Relaxed structures from a DFT study of As substituting for Si at the (211) twin boundary in C11b MoSi2

They can include metastable forms and reference structures, such as a clean host or a free molecule. Learned potentials proposed many of the starting structures, and made any amorphous part.

A slab (1 As, 54 Mo and 107 Si atoms), relaxed in r2SCAN with the first 27 atoms held:
162
Lattice="9.3072 3.9741 0 -2.8638 7.9482 0 0 0 37.88" pbc="T T F"
Si 3.594 4.459 16.245
Si -1.418 8.433 16.245
Si 5.742 8.433 16.245
Mo 1.453 3.088 16.674
Mo 3.601 7.062 16.674
Mo 5.749 11.036 16.674
Si 1.408 5.668 17.004
Si 8.568 5.668 17.004
Si 3.556 9.642 17.004
Si 2.414 1.414 18.241
Mo 4.373 2.893 18.238
Si -0.395 4.103 18.222
Si 6.764 4.103 18.222
Si 4.562 5.388 18.241
Mo -0.639 6.867 18.238
Mo 6.521 6.867 18.238
Si 1.752 8.077 18.222
Si 6.71 9.362 18.241
Si 1.387 5.667 19.472
Si 8.547 5.667 19.472
Si 3.535 9.641 19.472
Mo 1.431 3.083 19.799
Mo 3.579 7.056 19.799
Mo 5.727 11.031 19.799
Si 3.576 4.454 20.228
Si -1.435 8.428 20.228
Si 5.724 8.428 20.228
As -0.009 8.197 5.631
Si 2.71 2.429 6.343
Si 4.85 6.332 6.492
Si 6.971 10.286 6.581
Mo 0.692 0.846 7.018
Mo 2.861 4.851 6.968
Mo 4.974 8.807 6.975
Si 0.678 3.466 7.391
Si 7.83 3.522 7.381
Si 2.85 7.453 7.404
Si 0.745 5.966 7.783
Si 7.88 5.995 7.83
Si 2.907 9.96 7.833
Mo 0.711 8.588 8.236
Mo -1.423 4.638 8.306
Mo 5.723 4.64 8.306
Si 3.601 3.206 8.65
Si -1.421 7.187 8.74
Si 5.75 7.198 8.677
Si 1.421 1.793 9.209
Si 3.569 5.771 9.21
Si 5.715 9.745 9.209
Mo 1.437 4.357 9.703
Mo 8.589 4.364 9.729
Mo 3.569 8.348 9.718
Si 1.43 6.939 10.131
Si -0.714 2.962 10.16
Si 6.443 2.969 10.153
Si -0.709 5.5 10.591
Si 6.439 5.509 10.59
Si 1.432 9.488 10.593
Mo 4.3 4.11 11.082
Mo -0.699 8.084 11.081
Mo 6.452 8.084 11.089
Si 2.16 2.713 11.552
Si 4.306 6.688 11.558
Si 6.454 10.655 11.566
Si 0.007 1.279 12.029
Si 2.154 5.252 12.023
Si 4.3 9.227 12.028
Mo 0.01 3.853 12.498
Mo 7.165 3.852 12.501
Mo 2.152 7.825 12.493
Si 5.027 2.458 12.981
Si 0.018 6.43 12.983
Si 7.175 6.431 12.983
Si 5.011 4.997 13.399
Si 0.003 8.972 13.403
Si 7.162 8.97 13.403
Mo 2.874 3.588 13.906
Mo -2.135 7.562 13.907
Mo 5.022 7.562 13.908
Si 0.732 2.193 14.391
Si 2.879 6.168 14.39
Si 5.028 10.141 14.392
Si 0.699 4.723 14.809
Si 7.858 4.723 14.809
Si 2.845 8.696 14.806
Mo 5.725 3.33 15.299
Mo 0.714 7.304 15.299
Mo 7.874 7.304 15.3
Si 3.62 1.928 15.792
Si -1.391 5.902 15.792
Si 5.767 5.901 15.79
Si 3.602 1.923 20.689
Si -1.409 5.897 20.689
Si 5.751 5.896 20.687
Mo 5.708 3.325 21.179
Mo 0.696 7.299 21.18
Mo 7.856 7.299 21.18
Si 0.68 4.716 21.668
Si 7.84 4.716 21.667
Si 2.828 8.69 21.666
Si 0.713 2.185 22.088
Si 2.861 6.158 22.087
Si 5.01 10.133 22.086
Mo 2.853 3.58 22.56
Mo -2.158 7.554 22.56
Mo 5.002 7.554 22.559
Si 4.993 4.993 23.07
Si -0.019 8.967 23.077
Si 7.141 8.969 23.074
Si 5.01 2.449 23.49
Si -0.003 6.425 23.495
Si 7.16 6.425 23.491
Mo -0.007 3.845 23.986
Mo 7.151 3.844 23.982
Mo 2.14 7.82 23.98
Si -0.011 1.267 24.463
Si 2.137 5.242 24.46
Si 4.285 9.216 24.457
Si 2.134 2.703 24.929
Si 4.286 6.678 24.926
Si 6.434 10.653 24.933
Mo 4.282 4.101 25.366
Mo -0.738 8.073 25.371
Mo 6.432 8.074 25.369
Si -0.728 5.506 25.87
Si 6.439 5.498 25.855
Si 1.417 9.472 25.866
Si -0.725 2.953 26.33
Si 6.437 2.954 26.325
Si 1.422 6.927 26.321
Mo 1.421 4.366 26.797
Mo 8.583 4.354 26.791
Mo 3.58 8.327 26.786
Si 1.414 1.775 27.308
Si 3.559 5.756 27.289
Si 5.715 9.734 27.303
Si 3.566 3.206 27.714
Si 5.719 7.179 27.727
Si -1.421 7.194 27.788
Mo 0.719 8.606 28.111
Mo -1.461 4.602 28.16
Mo 5.712 4.614 28.161
Si 0.663 6.047 28.709
Si 7.886 6.005 28.706
Si 2.818 9.991 28.677
Si 0.727 3.48 29.204
Si 7.875 3.459 29.208
Si 2.843 7.464 29.168
Mo 0.682 0.913 29.584
Mo 2.863 4.869 29.576
Mo 4.979 8.848 29.57
Si 2.854 2.227 29.997
Si -2.159 6.226 30.066
Si 5.005 6.229 30.051
Si 4.944 3.733 30.467
Si 7.074 7.694 30.478
Mo -0.072 5.08 30.918
Mo 7.087 5.061 30.927
Mo 2.039 9.036 30.906
Si 1.938 6.54 31.234
Si 4.055 10.476 31.346
Si -0.175 2.616 31.358

A slab (54 Mo and 108 Si atoms), relaxed in r2SCAN with the first 27 atoms held:
162
Lattice="9.3072 3.9741 0 -2.8638 7.9482 0 0 0 37.88" pbc="T T F"
Si 3.594 4.459 16.245
Si -1.418 8.433 16.245
Si 5.742 8.433 16.245
Mo 1.453 3.088 16.674
Mo 3.601 7.062 16.674
Mo 5.749 11.036 16.674
Si 1.408 5.668 17.004
Si 8.568 5.668 17.004
Si 3.556 9.642 17.004
Si 2.414 1.414 18.241
Mo 4.373 2.893 18.238
Si -0.395 4.103 18.222
Si 6.764 4.103 18.222
Si 4.562 5.388 18.241
Mo -0.639 6.867 18.238
Mo 6.521 6.867 18.238
Si 1.752 8.077 18.222
Si 6.71 9.362 18.241
Si 1.387 5.667 19.472
Si 8.547 5.667 19.472
Si 3.535 9.641 19.472
Mo 1.431 3.083 19.799
Mo 3.579 7.056 19.799
Mo 5.727 11.031 19.799
Si 3.576 4.454 20.228
Si -1.435 8.428 20.228
Si 5.724 8.428 20.228
Si 2.682 2.359 6.5
Si 4.83 6.333 6.5
Si 6.978 10.307 6.5
Mo 0.69 0.853 6.986
Mo 2.837 4.827 6.986
Mo 4.985 8.801 6.986
Si 0.677 3.493 7.382
Si 7.837 3.493 7.382
Si 2.825 7.467 7.382
Si 0.742 5.977 7.827
Si 7.901 5.977 7.827
Si 2.89 9.951 7.827
Mo -1.43 4.636 8.3
Mo 5.73 4.636 8.3
Mo 0.718 8.61 8.3
Si 3.605 3.22 8.678
Si -1.406 7.195 8.678
Si 5.753 7.195 8.678
Si 1.425 1.799 9.207
Si 3.573 5.773 9.207
Si 5.721 9.747 9.207
Mo 1.433 4.366 9.721
Mo 8.592 4.366 9.721
Mo 3.581 8.34 9.721
Si -0.712 2.966 10.15
Si 6.447 2.966 10.15
Si 1.436 6.94 10.15
Si -0.714 5.508 10.584
Si 6.445 5.508 10.584
Si 1.433 9.482 10.584
Mo 4.307 4.11 11.09
Mo -0.705 8.084 11.09
Mo 6.455 8.084 11.09
Si 2.161 2.711 11.557
Si 4.309 6.685 11.557
Si 6.457 10.659 11.557
Si 0.007 1.279 12.024
Si 2.155 5.253 12.024
Si 4.303 9.227 12.024
Mo 0.008 3.852 12.501
Mo 7.167 3.852 12.501
Mo 2.155 7.826 12.501
Si 5.029 2.457 12.981
Si 0.017 6.431 12.981
Si 7.177 6.431 12.981
Si 5.014 4.998 13.4
Si 0.003 8.972 13.4
Si 7.162 8.972 13.4
Mo 2.876 3.588 13.909
Mo -2.136 7.562 13.909
Mo 5.024 7.562 13.909
Si 0.733 2.193 14.389
Si 2.881 6.167 14.389
Si 5.028 10.141 14.389
Si 0.699 4.724 14.807
Si 7.859 4.723 14.807
Si 2.847 8.698 14.807
Mo 5.726 3.331 15.302
Mo 0.715 7.305 15.302
Mo 7.874 7.305 15.302
Si 3.62 1.927 15.788
Si -1.392 5.901 15.788
Si 5.768 5.901 15.788
Si 3.602 1.923 20.686
Si -1.409 5.898 20.686
Si 5.75 5.897 20.686
Mo 5.708 3.325 21.183
Mo 0.696 7.299 21.183
Mo 7.855 7.299 21.183
Si 0.68 4.716 21.666
Si 7.839 4.716 21.666
Si 2.828 8.69 21.666
Si 0.713 2.186 22.085
Si 2.861 6.16 22.085
Si 5.009 10.134 22.085
Mo 2.853 3.581 22.563
Mo -2.158 7.555 22.563
Mo 5.001 7.555 22.563
Si 4.992 4.994 23.072
Si -0.019 8.968 23.072
Si 7.14 8.968 23.072
Si 5.01 2.453 23.49
Si -0.002 6.427 23.49
Si 7.157 6.427 23.49
Mo -0.009 3.847 23.987
Mo 7.151 3.847 23.987
Mo 2.139 7.821 23.987
Si -0.011 1.269 24.459
Si 2.137 5.243 24.46
Si 4.284 9.217 24.459
Si 2.135 2.706 24.927
Si 4.283 6.68 24.927
Si 6.431 10.654 24.927
Mo 4.281 4.103 25.375
Mo -0.731 8.077 25.375
Mo 6.429 8.077 25.375
Si -0.725 5.503 25.856
Si 6.434 5.503 25.856
Si 1.422 9.477 25.856
Si -0.725 2.958 26.328
Si 6.435 2.958 26.328
Si 1.423 6.932 26.328
Mo 1.424 4.359 26.795
Mo 8.583 4.359 26.795
Mo 3.572 8.333 26.795
Si 1.411 1.783 27.302
Si 3.559 5.757 27.302
Si 5.707 9.731 27.302
Si 3.563 3.216 27.734
Si -1.448 7.19 27.734
Si 5.711 7.19 27.734
Mo -1.453 4.616 28.162
Mo 5.707 4.616 28.162
Mo 0.695 8.59 28.162
Si 0.688 6.023 28.679
Si 7.847 6.023 28.678
Si 2.835 9.997 28.678
Si 0.721 3.47 29.203
Si 7.881 3.47 29.203
Si 2.869 7.445 29.204
Mo 0.697 0.912 29.584
Mo 2.845 4.886 29.585
Mo 4.993 8.86 29.584
Si 2.869 2.253 30.057
Si -2.143 6.227 30.057
Si 5.017 6.226 30.058
Si 4.952 3.742 30.501
Si -0.06 7.717 30.502
Si 7.1 7.716 30.501
Mo -0.048 5.076 30.897
Mo 7.112 5.076 30.897
Mo 2.099 9.051 30.897
Si -0.202 2.608 31.383
Si 1.945 6.583 31.383
Si 4.095 10.556 31.383
